Relaxed surfaces of Ga3Pt5 (Pbam)

Miller indices refer to the conventional cell with roughly a = 5.5 Å, b = 10.8 Å, c = 4.0 Å. A slab's termination, or an adsorbate's site, needn't be the most stable one. Unless it was free, the lattice is the bulk crystal's, which may come from another functional.

A (201) slab (30 Ga and 50 Pt atoms), relaxed in r2SCAN:
80
Lattice="9.6234 0 0 0 10.9489 0 0 0 23.9696" pbc="T T F"
Ga 8.426 7.327 6.934
Ga 3.614 9.097 6.934
Pt 1.254 7.945 7.204
Pt 6.066 8.478 7.204
Ga 6.511 0.073 7.319
Ga 1.699 5.402 7.319
Pt 3.978 6.532 7.391
Pt 8.79 9.891 7.391
Ga 9.3 1.559 7.558
Ga 4.489 3.916 7.558
Pt 6.637 5.613 7.599
Pt 1.825 10.811 7.599
Pt 6.797 2.581 7.738
Pt 1.985 2.893 7.738
Pt 4.333 1.297 7.822
Pt 9.145 4.178 7.822
Ga 5.396 7.053 9.407
Pt 7.777 8.08 9.404
Pt 2.966 8.343 9.404
Ga 0.585 9.37 9.407
Pt 0.639 6.585 9.515
Pt 5.451 9.838 9.515
Ga 3.191 0.008 9.704
Ga 8.003 5.467 9.704
Pt 7.984 0.046 9.799
Pt 3.172 5.429 9.799
Pt 0.867 1.236 9.926
Pt 5.679 4.238 9.926
Ga 5.827 1.572 9.981
Ga 1.016 3.903 9.981
Pt 3.342 2.563 10.142
Pt 8.154 2.912 10.142
Ga 2.103 7.003 11.616
Pt 4.524 8.019 11.635
Pt 9.335 8.404 11.635
Ga 6.915 9.42 11.616
Pt 7.029 6.644 11.728
Pt 2.217 9.78 11.728
Pt 4.743 0 11.985
Ga 9.555 0 11.985
Ga 4.743 5.474 11.985
Pt 9.555 5.474 11.985
Pt 7.268 1.169 12.241
Pt 2.457 4.305 12.241
Pt 0.15 2.544 12.334
Pt 4.962 2.93 12.334
Ga 2.571 1.529 12.354
Ga 7.383 3.946 12.354
Pt 1.332 8.037 13.827
Pt 6.144 8.386 13.827
Pt 3.807 6.71 14.043
Ga 8.47 7.046 13.988
Ga 3.658 9.377 13.988
Pt 8.618 9.713 14.043
Pt 6.313 5.52 14.17
Pt 1.502 10.903 14.17
Ga 1.483 5.482 14.266
Ga 6.295 10.941 14.266
Pt 4.035 1.111 14.454
Pt 8.847 4.363 14.454
Ga 8.901 1.579 14.562
Pt 6.52 2.606 14.565
Pt 1.708 2.869 14.565
Ga 4.089 3.896 14.562
Pt 0.34 6.771 16.148
Pt 5.152 9.652 16.148
Pt 7.5 8.056 16.231
Pt 2.689 8.367 16.231
Pt 7.661 0.138 16.37
Pt 2.849 5.336 16.37
Ga 4.997 7.033 16.412
Ga 0.185 9.39 16.412
Pt 0.696 1.058 16.579
Pt 5.507 4.416 16.579
Ga 7.787 5.547 16.65
Ga 2.975 10.876 16.65
Pt 3.42 2.47 16.765
Pt 8.232 3.004 16.765
Ga 5.871 1.852 17.035
Ga 1.06 3.622 17.035

A (041) slab (30 Ga and 50 Pt atoms), relaxed in r2SCAN:
80
Lattice="5.5162 0 0 0 19.1991 0 0 0 23.5966" pbc="T T F"
Ga 2.783 0.096 7.147
Ga 5.491 9.695 7.147
Ga 0.89 2.612 7.237
Ga 3.541 7.075 7.198
Ga 1.868 12.212 7.237
Ga 4.734 16.675 7.198
Pt 3.85 2.41 7.285
Pt 2.293 4.734 7.34
Pt 4.424 12.01 7.285
Pt 0.465 14.334 7.34
Pt 0.059 0.052 7.354
Pt 5.036 4.981 7.444
Pt 2.699 9.652 7.354
Pt 3.238 14.581 7.444
Pt 1.006 7.414 7.54
Pt 1.752 17.013 7.54
Pt 2.255 1.381 9.389
Ga 3.658 3.855 9.385
Pt 4.423 8.595 9.362
Pt 0.504 10.981 9.389
Ga 4.617 13.454 9.385
Pt 3.852 18.194 9.362
Ga 5.445 6.279 9.528
Ga 2.829 15.879 9.528
Pt 5.045 1.61 9.727
Pt 2.632 6.339 9.715
Ga 1.836 8.823 9.653
Pt 3.229 11.21 9.727
Pt 0.126 15.939 9.715
Ga 0.922 18.423 9.653
Pt 1.067 3.984 9.757
Pt 1.691 13.584 9.757
Ga 3.649 0.512 11.544
Ga 4.625 10.112 11.544
Pt 4.418 5.307 11.647
Pt 0.526 7.654 11.584
Pt 3.856 14.907 11.647
Pt 2.232 17.254 11.584
Ga 0 3.005 11.798
Pt 2.758 3.005 11.798
Pt 0 12.605 11.798
Ga 2.758 12.605 11.798
Pt 1.098 0.703 11.95
Pt 1.66 10.303 11.95
Pt 3.284 7.956 12.013
Pt 4.99 17.555 12.013
Ga 1.867 5.498 12.053
Ga 0.891 15.098 12.053
Pt 4.45 2.026 13.839
Pt 3.825 11.626 13.839
Pt 0.471 4.4 13.87
Ga 4.594 6.787 13.943
Pt 5.39 9.271 13.881
Pt 2.287 14 13.87
Ga 3.68 16.386 13.943
Pt 2.884 18.87 13.881
Ga 2.687 9.33 14.068
Ga 0.071 18.93 14.068
Ga 1.859 2.156 14.211
Pt 3.262 4.629 14.208
Pt 1.665 7.015 14.235
Ga 0.899 11.755 14.211
Pt 5.013 14.229 14.208
Pt 1.094 16.615 14.235
Pt 3.764 8.196 16.057
Pt 4.51 17.796 16.057
Pt 0.48 1.029 16.153
Pt 5.457 5.958 16.243
Pt 2.278 10.629 16.153
Pt 2.817 15.558 16.243
Pt 3.223 1.276 16.257
Pt 1.666 3.6 16.311
Pt 5.051 10.876 16.257
Pt 1.092 13.199 16.311
Ga 4.626 3.398 16.359
Ga 2.733 5.915 16.45
Ga 0.783 8.535 16.398
Ga 3.648 12.998 16.359
Ga 0.025 15.514 16.45
Ga 1.976 18.134 16.398

A (010) slab (12 Ga and 20 Pt atoms), relaxed in r2SCAN with the first 12 atoms held:
32
Lattice="6.7804 0 0 2.1949 6.4153 0 0 0 25.1689" pbc="T T F"
Ga 0 0 11.023
Pt 2.244 1.604 11.023
Ga 4.488 3.208 11.023
Pt 6.731 4.811 11.023
Pt 4.692 0.93 12.199
Pt 2.399 4.138 12.199
Ga 7.108 2.657 12.584
Ga 4.815 5.865 12.584
Pt 0.329 0.235 13.527
Pt 4.817 3.443 13.527
Pt 2.573 1.839 13.993
Pt 7.061 5.047 13.993
Ga 4.194 5.421 7.202
Ga 4.709 0.942 8.167
Pt 2.216 1.188 8.344
Ga 1.57 3.545 8.321
Pt 6.329 4.919 8.344
Pt 4.072 3.259 8.479
Pt 2.109 6.005 8.479
Pt 6.548 2.257 9.721
Pt 4.286 5.487 10.075
Ga 4.846 1.041 14.902
Ga 2.538 4.238 14.923
Pt 6.91 2.516 15.187
Pt 4.648 5.745 15.233
Pt 4.431 3.292 16.492
Pt 2.256 6.335 16.492
Ga 2.136 1.38 16.669
Ga 6.485 4.782 16.669
Pt 4.388 0.714 17.361
Pt 1.782 3.697 17.357
Ga 6.414 2.162 17.734

A (031) slab (24 Ga and 40 Pt atoms), relaxed in r2SCAN with the first 24 atoms held:
64
Lattice="5.5162 0 0 0 16.1179 0 0 0 24.7401" pbc="T T F"
Pt 5.111 8.63 10.629
Pt 3.916 5.965 10.652
Ga 0.946 6.226 10.934
Pt 0 3.719 11.127
Ga 2.758 3.719 11.127
Ga 4.57 1.211 11.321
Pt 1.6 1.473 11.603
Pt 0.405 14.926 11.626
Pt 4.358 12.577 11.991
Pt 3.163 15.242 11.968
Ga 1.812 12.839 12.273
Ga 0 10.331 12.467
Pt 2.758 10.331 12.467
Ga 3.704 7.824 12.66
Pt 1.158 8.085 12.942
Pt 2.353 5.42 12.965
Pt 3.916 3.071 13.33
Pt 5.111 5.736 13.307
Ga 0.946 3.333 13.613
Pt 0 0.825 13.806
Ga 2.758 0.825 13.806
Ga 4.57 14.436 13.999
Pt 0.405 12.032 14.304
Pt 1.6 14.697 14.282
Ga 0.221 0.047 7.202
Ga 3.638 13.446 7.24
Pt 2.818 15.813 7.319
Pt 0.955 13.79 7.557
Pt 2.327 11.256 7.822
Pt 5.065 11.462 7.944
Ga 0.935 9.161 8.026
Pt 3.886 8.961 8.122
Ga 2.786 6.702 8.306
Pt 0.115 6.698 8.518
Ga 4.714 4.24 8.634
Pt 0.517 1.892 8.913
Pt 1.787 4.484 8.942
Pt 3.291 2.146 9.184
Pt 4.502 15.64 9.386
Ga 1.866 15.904 9.635
Ga 5.415 13.268 9.741
Pt 2.699 13.388 9.813
Ga 3.654 10.766 9.991
Pt 1.094 11.067 10.341
Pt 2.311 8.32 10.353
Pt 4.414 9.595 14.586
Pt 3.202 12.343 14.576
Ga 1.85 9.88 14.931
Pt 2.818 7.262 15.031
Ga 0.1 7.36 15.119
Pt 2.281 2.467 15.666
Pt 1.121 5.087 15.806
Pt 5.092 2.711 15.86
Pt 3.734 0.043 15.966
Ga 3.602 4.638 16.248
Ga 0.805 0.369 16.292
Pt 5.411 13.971 16.427
Ga 2.709 13.962 16.62
Pt 1.621 11.691 16.802
Ga 4.53 11.506 16.879
Pt 0.387 9.202 16.966
Pt 3.128 9.38 17.101
Pt 4.408 6.807 17.171
Ga 1.774 7.125 17.426
